Relaxed point defects in Bi4Sb2S9 (C2/c)

Each is one defect in a periodic cell, named by the atoms that it adds and removes. Nearby atoms may have rearranged, and its site needn't be the most stable one. Unless it was free, the lattice is the bulk crystal's, which may come from another functional.

One S vacancy (Bi24S53Sb12, charge +2), loosely relaxed in r2SCAN+rVV10:
89
Lattice="11.3984 0 0.245 5.6992 11.5477 0.1225 0.2512 0 18.9568" pbc="T T T"
Bi 9.508 0.048 0.522
Bi 3.78 3.918 0.452
Bi 9.562 7.764 0.558
S 5.9 5.07 1.516
S 11.605 1.237 1.574
S 11.656 8.97 1.628
S 7.5 9.625 1.615
S 7.53 1.879 1.668
S 13.203 5.764 1.792
S 3.717 1.126 1.855
S 9.41 5.01 2.11
S 15.158 8.833 2.086
Sb 5.647 0.008 3.024
Sb 5.692 7.664 3.006
Sb 11.27 3.848 3.201
Bi 7.573 11.409 3.47
Bi 7.507 3.703 3.579
Bi 13.356 7.672 3.633
S 4.094 6.417 4.504
S 9.715 10.242 4.624
S 9.691 2.647 4.76
S 5.752 9.54 4.815
S 5.651 1.858 4.875
S 11.603 5.678 5.011
S 7.539 6.482 5.1
S 13.158 10.307 5.311
Bi 9.662 7.731 6.193
Bi 4.098 4 6.432
Bi 15.322 11.479 6.396
Sb 5.925 7.712 6.595
Sb 5.874 0.026 6.673
Sb 11.398 4.186 7.006
S 7.802 1.164 7.811
S 7.878 8.79 7.81
S 3.939 1.957 8.06
S 13.473 5.117 8.054
S 9.715 5.666 8.069
S 5.567 5.102 8.242
S 11.299 1.245 8.317
S 11.323 8.912 8.34
S 15.43 9.594 8.274
Bi 1.974 0.038 9.14
Bi 7.767 3.789 9.383
Bi 13.491 7.809 9.429
Bi 3.871 3.692 10.08
Bi 9.712 7.739 10.127
Bi 15.346 11.457 10.165
S 1.953 1.883 11.033
S 6.026 2.575 11.027
S 6.052 10.279 10.97
S 7.651 5.786 11.106
S 11.762 6.496 11.137
S 13.382 9.661 11.321
S 3.846 6.538 11.374
S 9.493 2.687 11.458
S 9.538 10.316 11.489
Sb 5.781 7.681 12.522
Sb 11.463 3.871 12.636
Sb 11.495 11.503 12.682
Bi 2.016 0.019 12.962
Bi 7.712 3.97 13.074
Bi 13.461 7.776 13.206
S 4.142 1.219 14.01
S 9.871 5.119 14.126
S 5.891 5.854 14.34
S 15.607 8.962 14.274
S 11.569 2.002 14.416
S 11.592 9.689 14.477
S 7.553 1.263 14.626
S 13.281 5.078 14.744
S 7.616 8.953 14.668
Bi 4.048 3.917 15.611
Bi 9.722 0.084 15.707
Bi 9.761 7.768 15.767
Sb 6.02 7.693 16.175
Sb 11.684 3.809 16.27
Sb 11.699 11.525 16.297
S 2.23 2.677 17.153
S 7.95 6.528 17.314
S 13.645 10.367 17.388
S 4.116 5.772 17.512
S 9.781 1.941 17.612
S 5.74 10.336 17.606
S 5.72 2.611 17.675
S 9.83 9.635 17.653
S 11.448 6.453 17.799
Bi 7.817 3.764 18.728
Bi 7.832 11.525 18.661
Bi 13.57 7.615 18.844

One S vacancy (Bi24S53Sb12), loosely relaxed in r2SCAN+rVV10:
89
Lattice="11.3984 0 0.245 5.6992 11.5477 0.1225 0.2512 0 18.9568" pbc="T T T"
Bi 9.499 0.046 0.546
Bi 3.808 3.918 0.473
Bi 9.547 7.772 0.543
S 11.582 1.226 1.61
S 5.931 5.047 1.576
S 11.632 8.968 1.59
S 7.556 1.893 1.693
S 7.503 9.627 1.653
S 13.211 5.769 1.771
S 3.646 1.188 1.919
S 9.445 5.017 2.123
S 15.115 8.852 2.132
Sb 5.609 0.044 3.028
Sb 5.63 7.673 3.043
Sb 11.334 3.875 3.207
Bi 7.569 3.712 3.629
Bi 7.56 11.38 3.552
Bi 13.284 7.633 3.665
S 4.012 6.415 4.508
S 9.723 10.247 4.611
S 9.774 2.582 4.712
S 5.654 1.859 4.839
S 5.736 9.493 4.865
S 11.57 5.668 5.03
S 7.504 6.421 5.167
S 13.156 10.313 5.273
Bi 3.496 3.732 6.043
Bi 9.646 7.607 6.303
Bi 15.309 11.454 6.402
Sb 5.867 0.033 6.655
Sb 5.9 7.63 6.685
Sb 11.854 3.82 6.798
S 7.794 1.168 7.79
S 7.796 8.84 7.809
S 3.854 1.931 7.964
S 5.717 4.947 8.089
S 13.545 5.139 8.056
S 9.746 5.768 8.189
S 11.329 1.215 8.313
S 15.385 9.597 8.304
S 11.258 8.984 8.35
Bi 2.026 0.066 9.172
Bi 7.819 3.931 9.218
Bi 13.37 7.843 9.42
Bi 4.055 3.781 9.877
Bi 9.59 7.632 10.072
Bi 15.341 11.476 10.177
S 6.119 2.545 10.916
S 1.991 1.956 11.028
S 6.025 10.32 11.024
S 7.65 5.771 11.137
S 11.709 6.512 11.155
S 13.353 9.697 11.319
S 3.817 6.551 11.364
S 9.595 2.672 11.537
S 9.542 10.398 11.51
Sb 5.763 0.024 12.524
Sb 5.747 7.691 12.514
Sb 11.498 3.849 12.66
Bi 2.039 0.106 12.927
Bi 7.745 3.905 13.02
Bi 13.413 7.788 13.178
S 4.166 1.292 14.041
S 9.872 5.088 14.167
S 5.89 5.848 14.33
S 15.57 8.948 14.284
S 11.629 2.032 14.487
S 11.568 9.721 14.454
S 7.597 1.277 14.664
S 7.604 8.96 14.654
S 13.318 5.156 14.845
Bi 4.066 3.956 15.648
Bi 9.757 0.091 15.727
Bi 9.747 7.781 15.729
Sb 6.023 7.676 16.15
Sb 11.704 3.86 16.302
Sb 11.708 11.53 16.274
S 2.249 2.716 17.217
S 7.956 6.513 17.28
S 13.654 10.363 17.373
S 9.796 1.939 17.639
S 4.167 5.797 17.565
S 9.797 9.639 17.635
S 5.746 10.332 17.644
S 5.746 2.607 17.713
S 11.455 6.486 17.787
Bi 7.823 11.542 18.72
Bi 7.838 3.763 18.766
Bi 13.573 7.646 18.855

One S vacancy (Bi24S53Sb12, charge +1, atomic moments summing to 0.6 μB), loosely relaxed in r2SCAN+rVV10:
89
Lattice="11.3984 0 0.245 5.6992 11.5477 0.1225 0.2512 0 18.9568" pbc="T T T"
Bi 3.823 3.925 0.451
Bi 9.468 7.692 0.611
Bi 9.834 0.135 0.714
S 5.944 5.05 1.544
S 7.37 9.681 1.629
S 7.585 1.841 1.659
S 11.549 8.903 1.681
S 3.71 1.109 1.785
S 13.226 5.766 1.778
S 9.415 4.979 2.006
S 15.053 8.892 2.17
Sb 5.668 0.031 2.97
Sb 5.598 7.718 3.049
Sb 11.343 3.833 3.116
Bi 7.596 3.682 3.557
Bi 7.674 11.447 3.57
Bi 13.263 7.594 3.698
S 9.795 2.455 4.543
S 4.032 6.449 4.553
S 9.703 10.275 4.587
S 5.715 1.835 4.809
S 11.495 5.57 4.903
S 5.803 9.546 4.851
S 1.843 2.526 5.058
S 7.45 6.388 5.174
S 13.156 10.3 5.243
Bi 3.933 3.782 6.198
Bi 9.593 7.565 6.273
Bi 15.321 11.45 6.39
Sb 5.898 0.02 6.653
Sb 5.884 7.691 6.668
Sb 11.595 3.739 6.761
S 7.813 1.183 7.778
S 7.842 8.843 7.785
S 13.464 4.957 7.941
S 4.036 1.915 8.085
S 5.576 5.127 8.236
S 9.722 5.731 8.162
S 11.311 1.224 8.289
S 11.3 8.936 8.287
S 15.39 9.605 8.299
Bi 2.032 0.094 9.136
Bi 7.696 3.944 9.271
Bi 13.402 7.775 9.381
Bi 3.926 3.784 9.97
Bi 9.636 7.634 10.03
Bi 15.325 11.469 10.178
S 1.929 1.953 11.015
S 6.048 2.633 11.025
S 6.045 10.312 10.972
S 7.648 5.82 11.142
S 11.737 6.483 11.12
S 13.339 9.659 11.249
S 3.82 6.564 11.366
S 9.55 2.73 11.498
S 9.522 10.394 11.519
Sb 5.742 7.722 12.511
Sb 5.742 0 12.56
Sb 11.465 3.888 12.658
Bi 2.005 0.093 12.918
Bi 7.722 3.952 13.034
Bi 13.415 7.804 13.169
S 4.139 1.28 14.031
S 9.867 5.168 14.161
S 5.856 5.863 14.316
S 15.561 8.991 14.279
S 11.546 2.049 14.482
S 11.592 9.724 14.495
S 7.605 1.334 14.747
S 7.578 8.974 14.662
S 13.298 5.163 14.817
Bi 4.036 3.967 15.648
Bi 9.705 7.749 15.698
Bi 9.709 0.103 15.851
Sb 5.971 7.668 16.137
Sb 6.001 0.036 16.191
Sb 11.713 3.837 16.292
S 2.239 2.697 17.201
S 7.932 6.528 17.277
S 4.119 5.823 17.549
S 13.588 10.489 17.527
S 5.74 2.62 17.684
S 9.829 9.65 17.708
S 5.731 10.24 17.699
S 9.969 1.946 17.771
S 11.385 6.56 17.83
Bi 7.963 11.311 18.563
Bi 7.852 3.752 18.764
Bi 13.528 7.7 18.908

One S vacancy (Bi24S53Sb12, charge +2), relaxed in HSE06:
89
Lattice="11.3984 0 0.245 5.6992 11.5477 0.1225 0.2512 0 18.9568" pbc="T T T"
Bi 3.821 3.928 0.423
Bi 9.544 0.072 0.496
Bi 9.598 7.778 0.549
S 5.904 5.066 1.501
S 11.611 1.248 1.564
S 11.668 8.958 1.611
S 7.503 9.639 1.625
S 7.534 1.9 1.67
S 13.216 5.767 1.803
S 3.714 1.159 1.913
S 9.402 5.009 2.13
S 15.159 8.84 2.119
Sb 5.664 7.701 3.024
Sb 5.608 0.031 3.058
Sb 11.219 3.85 3.224
Bi 7.607 11.408 3.454
Bi 7.544 3.696 3.552
Bi 13.386 7.648 3.611
S 4.108 6.429 4.477
S 9.713 10.264 4.615
S 9.685 2.654 4.747
S 5.763 9.524 4.818
S 5.664 1.833 4.873
S 11.603 5.639 5.009
S 7.548 6.495 5.129
S 13.152 10.307 5.338
Bi 9.646 7.712 6.202
Bi 15.29 11.459 6.412
Bi 4.094 4 6.457
Sb 5.907 0.053 6.649
Sb 5.955 7.736 6.572
Sb 11.413 4.223 7.02
S 7.811 1.177 7.777
S 7.888 8.789 7.776
S 13.483 5.137 8.02
S 3.926 1.976 8.055
S 9.738 5.688 8.059
S 11.296 1.23 8.339
S 5.543 5.103 8.263
S 15.409 9.61 8.272
S 11.322 8.923 8.369
Bi 1.945 0.044 9.155
Bi 7.723 3.797 9.405
Bi 13.464 7.826 9.457
Bi 3.893 3.666 10.058
Bi 9.759 7.73 10.106
Bi 15.37 11.446 10.134
S 6.049 10.291 10.946
S 1.972 1.868 11.028
S 6.027 2.56 10.998
S 7.643 5.768 11.097
S 11.769 6.51 11.123
S 13.397 9.644 11.324
S 3.841 6.526 11.411
S 9.481 2.69 11.478
S 9.529 10.292 11.524
Sb 5.751 7.66 12.546
Sb 11.42 3.848 12.643
Sb 11.454 11.464 12.695
Bi 2.047 0.027 12.934
Bi 7.734 3.99 13.045
Bi 13.491 7.797 13.189
S 4.147 1.204 13.977
S 9.866 5.116 14.089
S 15.612 8.952 14.248
S 5.893 5.876 14.338
S 11.56 2.024 14.398
S 11.593 9.706 14.483
S 7.546 1.253 14.646
S 7.611 8.945 14.692
S 13.28 5.076 14.76
Bi 4.016 3.931 15.632
Bi 9.69 0.103 15.731
Bi 9.731 7.785 15.793
Sb 11.725 3.789 16.23
Sb 6.055 7.668 16.154
Sb 11.731 11.504 16.276
S 2.23 2.66 17.108
S 7.951 6.519 17.278
S 13.646 10.358 17.357
S 4.103 5.755 17.505
S 9.778 1.928 17.606
S 5.739 10.341 17.634
S 5.717 2.615 17.692
S 9.824 9.616 17.656
S 11.436 6.45 17.824
Bi 7.801 11.501 18.706
Bi 7.783 3.751 18.756
Bi 13.53 7.589 18.871

One S vacancy (Bi24S53Sb12, charge +1, atomic moments summing to 0.6 μB), relaxed in HSE06:
89
Lattice="11.3984 0 0.245 5.6992 11.5477 0.1225 0.2512 0 18.9568" pbc="T T T"
Bi 3.836 3.928 0.436
Bi 9.536 0.073 0.503
Bi 9.599 7.781 0.55
S 5.918 5.064 1.528
S 11.592 1.249 1.584
S 11.667 8.96 1.6
S 7.557 1.911 1.714
S 7.515 9.646 1.66
S 13.222 5.767 1.813
S 3.661 1.209 1.967
S 15.165 8.846 2.127
S 9.439 5.012 2.158
Sb 5.656 7.703 3.044
Sb 5.577 0.072 3.07
Sb 11.253 3.854 3.278
Bi 7.581 11.408 3.506
Bi 7.573 3.731 3.59
Bi 13.386 7.648 3.624
S 4.086 6.416 4.485
S 9.702 10.294 4.63
S 9.704 2.681 4.802
S 5.672 1.856 4.875
S 5.752 9.491 4.859
S 11.598 5.683 5.022
S 7.543 6.478 5.151
S 13.154 10.335 5.321
Bi 3.647 3.774 6.136
Bi 9.636 7.691 6.248
Bi 15.293 11.464 6.422
Sb 5.929 7.663 6.616
Sb 5.904 0.064 6.653
Sb 11.577 4.218 7.013
S 7.81 1.187 7.772
S 7.845 8.764 7.804
S 3.815 1.958 7.975
S 13.556 5.239 7.999
S 5.626 4.939 8.091
S 9.775 5.711 8.063
S 11.294 1.255 8.348
S 15.406 9.629 8.288
S 11.311 8.96 8.376
Bi 1.951 0.07 9.172
Bi 7.694 3.883 9.279
Bi 13.441 7.876 9.47
Bi 4.01 3.746 9.886
Bi 9.748 7.665 10.082
Bi 15.371 11.482 10.152
S 6.073 2.558 10.902
S 2.014 1.887 11.032
S 6.019 10.308 10.978
S 7.671 5.772 11.104
S 11.782 6.496 11.12
S 3.846 6.541 11.4
S 13.39 9.672 11.355
S 9.558 2.677 11.516
S 9.519 10.294 11.531
Sb 5.755 7.665 12.542
Sb 11.452 3.814 12.656
Sb 11.421 11.481 12.682
Bi 2.036 0.055 12.911
Bi 7.771 3.96 12.991
Bi 13.489 7.791 13.184
S 4.143 1.211 14.002
S 9.883 5.089 14.104
S 5.902 5.869 14.333
S 15.609 8.938 14.264
S 11.603 2.024 14.445
S 11.582 9.711 14.468
S 7.56 1.244 14.655
S 7.611 8.939 14.696
S 13.317 5.098 14.819
Bi 4.04 3.932 15.649
Bi 9.698 0.101 15.734
Bi 9.722 7.775 15.785
Sb 6.056 7.648 16.144
Sb 11.75 3.801 16.251
Sb 11.737 11.496 16.263
S 2.253 2.668 17.143
S 7.956 6.498 17.271
S 13.653 10.343 17.35
S 4.131 5.756 17.524
S 9.774 1.926 17.616
S 5.736 2.598 17.73
S 9.807 9.611 17.654
S 5.744 10.346 17.656
S 11.437 6.451 17.834
Bi 7.794 11.508 18.739
Bi 7.796 3.745 18.786
Bi 13.529 7.59 18.882

One S vacancy (Bi24S53Sb12), relaxed in HSE06:
89
Lattice="11.3984 0 0.245 5.6992 11.5477 0.1225 0.2512 0 18.9568" pbc="T T T"
Bi 3.846 3.933 0.448
Bi 9.529 0.064 0.517
Bi 9.581 7.783 0.519
S 11.583 1.229 1.599
S 5.936 5.047 1.556
S 11.639 8.957 1.576
S 7.562 1.913 1.697
S 7.507 9.636 1.656
S 13.214 5.775 1.783
S 3.64 1.213 1.97
S 9.435 5.028 2.144
S 15.108 8.864 2.166
Sb 5.569 0.064 3.055
Sb 5.594 7.704 3.063
Sb 11.283 3.887 3.226
Bi 7.591 11.371 3.526
Bi 7.609 3.703 3.602
Bi 13.316 7.611 3.644
S 4.021 6.423 4.488
S 9.72 10.267 4.603
S 9.773 2.594 4.698
S 5.671 1.836 4.841
S 5.747 9.473 4.867
S 11.583 5.62 5.036
S 7.509 6.432 5.187
S 13.152 10.313 5.297
Bi 3.484 3.728 6.067
Bi 9.62 7.592 6.328
Bi 15.28 11.429 6.421
Sb 5.901 0.054 6.632
Sb 5.932 7.652 6.655
Sb 11.876 3.846 6.809
S 7.803 1.177 7.753
S 7.802 8.849 7.768
S 3.827 1.945 7.941
S 13.549 5.16 8.009
S 5.736 4.944 8.099
S 9.729 5.777 8.188
S 11.317 1.205 8.332
S 15.37 9.607 8.298
S 11.249 8.979 8.376
Bi 1.991 0.087 9.198
Bi 7.789 3.936 9.252
Bi 13.334 7.856 9.446
Bi 4.095 3.768 9.818
Bi 9.622 7.613 10.048
Bi 15.378 11.457 10.152
S 6.119 2.549 10.883
S 1.999 1.945 11.029
S 6.031 10.321 11
S 7.662 5.754 11.142
S 11.714 6.509 11.129
S 13.362 9.677 11.319
S 3.812 6.538 11.403
S 9.536 10.39 11.542
S 9.591 2.662 11.568
Sb 5.728 0.006 12.544
Sb 5.711 7.671 12.536
Sb 11.458 3.835 12.689
Bi 2.066 0.128 12.903
Bi 7.769 3.92 12.996
Bi 13.442 7.805 13.153
S 4.172 1.285 14.011
S 9.866 5.083 14.141
S 5.886 5.873 14.33
S 15.573 8.944 14.256
S 11.628 2.056 14.488
S 11.57 9.749 14.455
S 7.591 1.269 14.687
S 7.601 8.951 14.672
S 13.311 5.15 14.869
Bi 9.726 0.111 15.75
Bi 4.035 3.969 15.672
Bi 9.719 7.801 15.753
Sb 6.06 7.654 16.125
Sb 11.744 3.837 16.284
Sb 11.746 11.511 16.256
S 2.253 2.705 17.183
S 7.961 6.502 17.242
S 13.66 10.35 17.341
S 9.789 1.925 17.635
S 4.162 5.781 17.555
S 9.793 9.625 17.635
S 5.74 2.61 17.737
S 5.744 10.34 17.672
S 11.448 6.486 17.808
Bi 7.804 3.753 18.793
Bi 7.791 11.518 18.76
Bi 13.536 7.622 18.883
